Relaxed structures from a DFT study of interstitial Ni at the Ga core of the 30° Shockley partial in GaAs (F-43m)

They can include metastable forms and reference structures, such as a clean host or a free molecule. Learned potentials proposed many of the starting structures, and made any amorphous part.

The defect in the dipole's cell (As288Ga288Ni), relaxed in r2SCAN:
577
Lattice="21.4436 -19.6645 0.9696 20.3312 19.6645 -0.8532 0 0 16.0337" pbc="T T T"
As 12.496 9.407 -0.358
Ga 28.723 10.224 -0.287
As 17.197 6.132 -0.182
As 24.152 6.121 -0.154
Ga 19.517 6.941 -0.151
Ga 26.458 6.935 -0.208
As 19.49 9.394 -0.161
As 26.427 9.387 -0.21
Ga 14.834 10.207 -0.225
Ga 21.806 10.207 -0.157
As 14.866 12.664 -0.19
Ga 17.262 3.682 -0.119
Ga 24.219 3.669 -0.102
As 21.807 12.662 -0.12
Ga 17.195 13.487 -0.125
Ga 24.116 13.478 -0.149
As 24.139 15.933 -0.073
Ga 22.027 0.398 0.042
As 17.274 15.942 -0.027
Ga 19.598 16.779 -0.008
As 12.969 -0.456 0.142
Ga 15.215 0.415 0.052
Ga 26.85 -2.859 0.238
Ga 12.986 -2.917 0.287
As 29.293 -6.941 0.401
As 31.644 -3.608 0.4
Ga 10.729 -6.305 0.47
Ga 31.625 -6.08 0.514
As 10.757 -3.895 0.477
As 8.392 -7.007 0.596
Ga 6.101 -2.899 0.721
Ga 34 -2.811 0.853
As 6.141 -0.425 0.86
Ga 3.903 0.444 0.968
As 41.228 -0.422 1.103
Ga 38.938 0.414 1.162
As 4.22 2.886 1.205
As 34.163 -0.368 1.288
Ga 6.581 3.688 1.268
As 6.637 6.145 1.37
Ga 34.488 3.762 1.516
As 34.524 6.2 1.541
Ga 8.982 6.93 1.558
Ga 11.331 10.248 1.623
As 11.427 2.81 1.683
As 32.193 2.994 1.674
As 13.69 6.131 1.722
Ga 29.908 6.995 1.669
As 29.891 9.435 1.693
As 9.583 -0.621 1.765
Ga 13.744 3.675 1.798
Ga 27.68 3.673 1.841
As 27.623 6.131 1.786
Ga 16.02 6.942 1.809
As 16.005 9.397 1.791
As 22.962 9.389 1.843
Ga 18.329 10.212 1.842
Ga 25.271 10.201 1.803
As 25.264 12.653 1.836
As 18.433 2.856 1.909
As 25.382 2.854 1.906
Ga 20.746 3.671 1.917
As 20.68 6.123 1.861
Ga 22.993 6.936 1.851
As 18.345 12.667 1.881
Ga 20.664 13.487 1.897
As 23.22 -0.42 2.044
As 30.055 -0.421 1.96
Ga 25.523 0.401 2
As 20.719 15.942 1.987
Ga 23.032 16.775 1.964
As 16.277 -0.415 2.113
Ga 11.766 0.397 2.075
Ga 18.576 0.408 2.067
As 18.734 -16.787 2.213
Ga 21.044 -15.956 2.178
As 21.038 -3.685 2.19
Ga 16.406 -2.867 2.216
Ga 23.349 -2.871 2.19
As 21.107 -13.501 2.253
Ga 16.498 -12.665 2.314
Ga 23.426 -12.683 2.262
As 16.501 -10.216 2.336
As 23.449 -10.227 2.29
Ga 18.81 -9.404 2.292
Ga 25.774 -9.414 2.333
As 18.787 -6.952 2.274
As 25.766 -6.957 2.306
Ga 21.099 -6.137 2.257
As 14.114 -3.703 2.307
As 28.051 -3.681 2.28
Ga 30.378 -2.836 2.323
Ga 14.155 -6.157 2.352
Ga 28.092 -6.136 2.377
Ga 9.557 -3.009 2.408
Ga 32.175 0.655 2.382
As 30.45 -10.259 2.485
Ga 11.875 -9.44 2.467
As 11.861 -6.997 2.496
As 32.799 -6.944 2.548
Ga 7.234 -6.2 2.615
As 7.252 -3.755 2.671
Ga 7.495 0.416 2.747
Ga 35.139 -6.15 2.764
As 35.191 -3.691 2.844
Ga 37.549 -2.889 2.944
As 2.836 -0.424 2.978
Ga 0.552 0.422 3.039
As 37.793 -0.435 3.15
Ga 35.51 0.365 3.25
As 7.796 2.829 3.261
As 35.617 2.856 3.463
Ga 10.17 3.588 3.609
As 10.164 6.072 3.595
Ga 33.376 6.995 3.564
Ga 31.083 3.847 3.685
As 31.049 6.263 3.677
Ga 12.494 6.929 3.702
As 12.497 9.402 3.655
Ga 28.735 10.226 3.716
As 14.927 2.854 3.845
As 28.841 2.86 3.835
As 17.192 6.123 3.828
Ga 26.465 6.947 3.795
As 19.492 9.392 3.847
As 26.432 9.398 3.796
Ga 14.828 10.219 3.78
As 14.849 12.682 3.812
As 21.916 2.854 3.931
Ga 17.255 3.67 3.894
Ga 24.219 3.671 3.903
As 24.159 6.124 3.851
Ga 19.514 6.937 3.859
Ga 21.809 10.209 3.852
As 21.82 12.666 3.888
Ga 17.181 13.488 3.887
Ga 24.133 13.487 3.859
As 24.186 15.946 3.934
Ga 22.061 0.403 4.038
Ga 28.912 0.379 3.973
As 17.234 15.944 3.982
Ga 19.563 16.775 4
As 19.766 -0.417 4.061
As 26.626 -0.423 4.05
Ga 15.057 0.411 4.087
As 22.186 -16.781 4.176
Ga 17.579 -15.962 4.233
Ga 24.514 -15.951 4.186
As 17.572 -3.689 4.216
As 24.527 -3.692 4.216
Ga 19.872 -2.868 4.182
Ga 26.846 -2.868 4.246
As 12.732 -0.434 4.198
As 17.639 -13.503 4.3
As 24.584 -13.496 4.27
Ga 19.949 -12.682 4.265
Ga 26.916 -12.683 4.333
As 19.964 -10.226 4.293
Ga 22.28 -9.41 4.29
As 15.326 -6.962 4.341
As 22.263 -6.956 4.27
Ga 17.629 -6.141 4.28
Ga 24.584 -6.145 4.294
Ga 12.94 -2.883 4.3
As 13.048 -10.236 4.44
As 26.95 -10.222 4.352
Ga 15.348 -9.41 4.352
As 29.298 -6.933 4.409
As 31.662 -3.588 4.401
Ga 29.285 -9.406 4.461
Ga 10.671 -6.14 4.487
Ga 31.63 -6.07 4.507
As 10.637 -3.661 4.501
As 8.383 -6.991 4.604
Ga 6.173 -2.901 4.724
As 6.418 -0.437 4.819
Ga 34.043 -2.848 4.858
Ga 4.092 0.418 4.94
Ga 32.255 0.65 4.864
As 41.156 -0.424 5.131
Ga 38.87 0.415 5.204
As 4.25 2.874 5.204
As 34.379 -0.432 5.279
Ga 6.597 3.679 5.262
As 6.647 6.14 5.366
Ga 34.511 3.754 5.485
As 34.534 6.195 5.545
As 32.228 2.978 5.633
Ga 8.987 6.931 5.559
Ga 11.328 10.255 5.629
As 11.386 2.787 5.715
As 13.678 6.113 5.737
Ga 29.899 7.012 5.703
As 29.887 9.447 5.712
Ga 13.724 3.65 5.816
Ga 27.667 3.684 5.819
As 27.615 6.14 5.794
Ga 16.011 6.934 5.815
As 16 9.393 5.793
Ga 18.327 10.207 5.848
Ga 25.27 10.197 5.812
As 30.239 -0.352 5.942
As 18.439 2.856 5.916
As 25.373 2.856 5.914
Ga 20.75 3.67 5.925
As 20.683 6.122 5.868
Ga 22.995 6.934 5.856
As 22.962 9.386 5.851
As 25.259 12.646 5.85
As 18.345 12.663 5.883
Ga 20.665 13.486 5.899
Ga 18.594 0.408 6.039
Ga 25.481 0.403 6.04
As 20.72 15.943 5.978
Ga 23.036 16.781 5.954
As 16.302 -0.42 6.06
As 23.19 -0.422 6.07
As 18.717 -16.786 6.223
Ga 21.033 -15.954 6.19
As 21.03 -3.687 6.2
Ga 16.409 -2.872 6.21
Ga 23.339 -2.873 6.195
As 21.101 -13.499 6.262
Ga 16.503 -12.665 6.319
Ga 23.421 -12.676 6.272
As 16.502 -10.216 6.348
As 23.449 -10.22 6.298
Ga 18.81 -9.404 6.303
Ga 25.776 -9.406 6.343
As 18.785 -6.952 6.288
As 25.773 -6.948 6.313
Ga 14.16 -6.16 6.346
Ga 21.096 -6.14 6.268
As 14.117 -3.708 6.285
As 28.069 -3.659 6.282
Ga 30.397 -2.786 6.311
Ga 11.626 0.386 6.272
Ga 11.875 -9.44 6.442
As 11.864 -7 6.438
Ga 28.102 -6.12 6.382
As 30.451 -10.258 6.491
As 32.79 -6.934 6.553
Ga 7.229 -6.213 6.634
Ga 9.524 -3.007 6.627
As 7.227 -3.773 6.717
Ga 35.13 -6.149 6.782
As 35.171 -3.691 6.889
As 2.873 -0.416 6.916
Ga 7.351 0.437 6.949
Ga 37.525 -2.88 6.967
Ga 0.583 0.422 6.995
As 37.714 -0.42 7.204
As 9.517 -0.614 7.257
Ga 35.422 0.443 7.33
As 7.759 2.855 7.289
As 35.601 2.901 7.481
Ga 10.149 3.606 7.632
As 10.155 6.084 7.607
Ga 33.371 6.997 7.566
Ga 31.079 3.745 7.658
As 31.066 6.193 7.671
Ga 12.489 6.935 7.71
As 12.495 9.408 7.66
Ga 28.722 10.225 7.73
As 28.811 2.891 7.83
As 17.198 6.132 7.834
Ga 26.456 6.937 7.807
As 26.426 9.389 7.807
Ga 14.832 10.212 7.786
As 14.859 12.671 7.814
Ga 28.995 0.447 7.901
As 14.949 2.853 7.853
As 21.913 2.851 7.943
Ga 17.262 3.682 7.899
Ga 24.218 3.67 7.915
As 24.151 6.122 7.863
Ga 19.518 6.941 7.866
As 19.491 9.394 7.855
Ga 21.807 10.207 7.86
As 21.808 12.661 7.897
Ga 17.19 13.487 7.889
Ga 24.117 13.477 7.868
As 24.14 15.932 7.943
As 26.696 -0.407 8.025
As 17.256 15.943 7.976
Ga 19.586 16.778 8.001
As 19.723 -0.416 8.08
Ga 15.215 0.415 8.07
Ga 22.024 0.399 8.058
As 22.193 -16.783 8.174
Ga 17.58 -15.958 8.248
Ga 24.521 -15.954 8.184
As 17.559 -3.685 8.228
As 24.52 -3.686 8.215
Ga 19.863 -2.867 8.193
Ga 26.832 -2.857 8.232
As 12.97 -0.455 8.159
As 17.638 -13.5 8.311
As 24.587 -13.499 8.269
Ga 19.949 -12.682 8.276
Ga 26.921 -12.694 8.334
As 19.967 -10.226 8.301
Ga 22.282 -9.409 8.3
As 22.268 -6.955 8.278
Ga 17.618 -6.138 8.29
Ga 24.588 -6.14 8.3
Ga 12.987 -2.916 8.305
As 13.028 -10.217 8.447
As 26.95 -10.23 8.358
Ga 15.337 -9.409 8.361
As 15.311 -6.957 8.352
As 29.291 -6.937 8.417
As 31.622 -3.586 8.405
Ga 29.283 -9.41 8.468
Ga 10.729 -6.303 8.488
Ga 31.619 -6.066 8.515
As 10.758 -3.895 8.495
As 8.392 -7.006 8.614
Ga 6.101 -2.9 8.738
Ga 33.977 -2.816 8.884
As 6.141 -0.425 8.878
Ga 3.903 0.444 8.986
As 41.226 -0.423 9.119
Ga 38.936 0.411 9.183
As 4.22 2.886 9.222
As 34.171 -0.375 9.286
Ga 6.581 3.689 9.285
As 6.636 6.146 9.387
Ga 34.492 3.752 9.52
As 34.527 6.194 9.552
Ga 8.982 6.932 9.575
Ga 11.327 10.258 9.636
As 11.428 2.811 9.7
As 32.187 3.017 9.669
As 13.69 6.131 9.739
Ga 29.907 7 9.686
As 29.891 9.438 9.71
As 9.583 -0.62 9.782
Ga 13.744 3.676 9.815
As 27.621 6.138 9.803
Ga 16.019 6.945 9.823
As 16.003 9.4 9.804
Ga 25.272 10.201 9.821
As 30.048 -0.404 9.949
As 18.434 2.857 9.927
As 25.382 2.856 9.922
Ga 20.747 3.67 9.935
Ga 27.677 3.683 9.858
As 20.681 6.123 9.879
Ga 22.993 6.936 9.869
As 22.962 9.388 9.86
Ga 18.328 10.213 9.857
As 18.343 12.669 9.896
As 25.264 12.653 9.853
Ga 20.662 13.488 9.912
Ga 25.517 0.403 10.02
As 20.714 15.943 9.997
Ga 23.028 16.775 9.977
As 16.278 -0.415 10.13
As 23.216 -0.42 10.061
Ga 11.767 0.397 10.093
Ga 18.577 0.408 10.085
As 18.731 -16.789 10.227
Ga 21.042 -15.957 10.194
As 21.039 -3.685 10.206
Ga 16.408 -2.867 10.233
Ga 23.35 -2.871 10.206
As 21.105 -13.502 10.269
Ga 16.499 -12.666 10.329
Ga 23.425 -12.684 10.279
As 23.447 -10.228 10.306
Ga 18.81 -9.404 10.308
Ga 25.771 -9.415 10.349
As 18.787 -6.952 10.291
As 25.762 -6.959 10.322
Ga 21.099 -6.138 10.274
As 14.116 -3.703 10.324
As 28.002 -3.681 10.273
Ga 30.304 -2.824 10.302
Ga 32.181 0.67 10.322
As 16.501 -10.217 10.352
Ga 14.155 -6.157 10.369
Ga 28.086 -6.135 10.391
Ga 9.557 -3.009 10.426
As 30.449 -10.257 10.502
Ga 11.876 -9.439 10.484
As 11.861 -6.996 10.513
As 32.79 -6.929 10.56
Ga 7.234 -6.2 10.633
As 7.252 -3.755 10.688
Ga 35.138 -6.162 10.777
Ga 7.495 0.416 10.764
As 35.2 -3.706 10.852
Ga 37.554 -2.889 10.961
As 2.833 -0.424 10.995
Ga 0.549 0.421 11.057
As 37.785 -0.434 11.168
Ga 35.494 0.36 11.256
As 7.796 2.829 11.277
As 35.614 2.853 11.476
Ga 10.17 3.589 11.626
As 10.164 6.074 11.612
Ga 33.38 6.992 11.577
Ga 31.081 3.852 11.694
As 31.05 6.266 11.692
Ga 12.493 6.933 11.717
As 12.496 9.407 11.667
Ga 28.736 10.224 11.736
As 28.84 2.866 11.848
As 17.191 6.125 11.844
Ga 26.465 6.947 11.815
As 26.432 9.398 11.815
Ga 14.83 10.217 11.796
As 14.853 12.678 11.827
As 14.928 2.855 11.862
As 21.918 2.853 11.949
Ga 17.254 3.671 11.911
Ga 24.221 3.67 11.922
As 24.16 6.124 11.87
Ga 19.513 6.938 11.875
As 19.491 9.393 11.863
Ga 21.809 10.21 11.869
As 21.819 12.667 11.904
Ga 17.184 13.49 11.904
Ga 24.132 13.487 11.875
As 24.184 15.947 11.949
Ga 28.92 0.386 11.967
As 17.241 15.946 11.999
Ga 19.567 16.776 12.015
As 19.768 -0.417 12.08
As 26.632 -0.417 12.065
Ga 15.057 0.411 12.104
Ga 22.063 0.402 12.058
As 22.184 -16.782 12.192
Ga 17.576 -15.964 12.248
Ga 24.512 -15.952 12.203
As 17.576 -3.689 12.234
As 24.525 -3.691 12.236
Ga 19.877 -2.869 12.201
As 12.733 -0.434 12.215
As 17.638 -13.504 12.316
As 24.583 -13.497 12.287
Ga 19.948 -12.683 12.282
Ga 26.915 -12.684 12.349
As 19.963 -10.226 12.309
Ga 22.28 -9.41 12.307
As 22.263 -6.956 12.287
Ga 17.63 -6.141 12.296
Ga 24.584 -6.145 12.312
As 31.57 -3.588 12.333
Ga 12.94 -2.883 12.317
Ga 26.841 -2.861 12.261
As 26.948 -10.224 12.368
Ga 15.349 -9.41 12.368
As 15.327 -6.962 12.358
As 29.298 -6.931 12.424
As 13.049 -10.238 12.455
Ga 29.282 -9.404 12.476
Ga 10.671 -6.141 12.505
Ga 31.634 -6.067 12.538
As 10.637 -3.661 12.518
As 8.384 -6.992 12.622
Ga 6.171 -2.901 12.74
As 6.417 -0.437 12.835
Ga 32.3 0.728 12.786
Ga 34.153 -2.903 12.899
Ga 4.091 0.418 12.957
As 41.15 -0.423 13.149
Ga 38.861 0.416 13.226
As 4.249 2.875 13.22
As 34.436 -0.43 13.333
Ga 6.597 3.679 13.278
Ni 32.3 -1.579 13.352
As 6.647 6.14 13.383
Ga 34.517 3.756 13.502
As 34.535 6.196 13.56
Ga 8.987 6.933 13.575
Ga 11.33 10.258 13.643
As 11.385 2.787 13.731
As 32.227 2.992 13.654
Ga 29.902 7.004 13.725
As 29.889 9.441 13.731
Ga 13.724 3.651 13.832
Ga 27.673 3.679 13.84
As 13.678 6.114 13.752
As 27.618 6.136 13.813
Ga 16.011 6.935 13.832
As 16 9.392 13.811
Ga 25.27 10.197 13.83
As 30.224 -0.368 13.931
As 18.439 2.857 13.932
As 25.376 2.854 13.932
Ga 20.75 3.67 13.942
As 20.683 6.122 13.885
Ga 22.995 6.934 13.873
As 22.961 9.386 13.868
Ga 18.327 10.207 13.864
As 25.258 12.647 13.868
As 18.346 12.664 13.9
Ga 20.665 13.487 13.916
As 20.722 15.944 13.995
Ga 23.036 16.782 13.97
As 16.303 -0.42 14.077
As 23.197 -0.422 14.089
Ga 18.594 0.408 14.057
Ga 25.489 0.401 14.06
As 18.714 -16.784 14.24
Ga 21.03 -15.955 14.206
As 21.036 -3.686 14.221
Ga 16.409 -2.872 14.226
Ga 23.346 -2.873 14.22
As 21.1 -13.5 14.279
Ga 16.505 -12.663 14.336
Ga 23.419 -12.677 14.289
As 23.447 -10.222 14.315
Ga 18.811 -9.403 14.32
As 18.786 -6.951 14.305
As 25.77 -6.952 14.331
Ga 21.097 -6.139 14.286
As 14.118 -3.708 14.302
As 28.05 -3.669 14.306
Ga 30.373 -2.84 14.346
Ga 11.625 0.386 14.289
As 16.503 -10.215 14.365
Ga 25.773 -9.409 14.36
Ga 14.16 -6.161 14.363
Ga 28.099 -6.129 14.4
As 30.451 -10.255 14.506
Ga 11.876 -9.443 14.458
As 11.864 -7.002 14.454
As 32.801 -6.928 14.578
Ga 9.523 -3.007 14.643
Ga 7.228 -6.213 14.651
As 7.226 -3.773 14.733
Ga 35.15 -6.163 14.81
As 35.236 -3.713 14.934
As 2.872 -0.416 14.933
Ga 37.56 -2.873 14.998
Ga 0.582 0.422 15.011
Ga 7.351 0.437 14.965
As 37.699 -0.409 15.227
As 9.516 -0.614 15.273
As 7.758 2.855 15.306
Ga 35.407 0.486 15.387
As 35.606 2.933 15.511
Ga 10.148 3.606 15.648
As 10.155 6.085 15.623
Ga 33.372 6.995 15.584
Ga 31.076 3.725 15.7
As 31.07 6.179 15.692
Ga 12.489 6.935 15.726
As 28.813 2.867 15.849
Ga 29.026 0.416 15.934
As 14.948 2.853 15.869
As 26.711 -0.411 16.044
As 21.914 2.851 15.959
As 19.724 -0.416 16.097
As 22.192 -16.782 16.191
Ga 24.521 -15.954 16.2
As 17.558 -3.685 16.245
As 24.532 -3.686 16.243
Ga 19.863 -2.867 16.21
Ga 17.588 -15.947 16.269
As 17.641 -13.492 16.329
As 24.587 -13.499 16.286
Ga 19.952 -12.677 16.294
As 19.969 -10.222 16.319
Ga 22.284 -9.407 16.317
As 22.269 -6.953 16.296
Ga 17.617 -6.138 16.307
Ga 24.589 -6.14 16.319
Ga 26.921 -12.695 16.351
As 26.95 -10.231 16.374
Ga 15.336 -9.41 16.378
As 15.311 -6.958 16.369
As 13.027 -10.22 16.463
Ga 29.283 -9.412 16.485
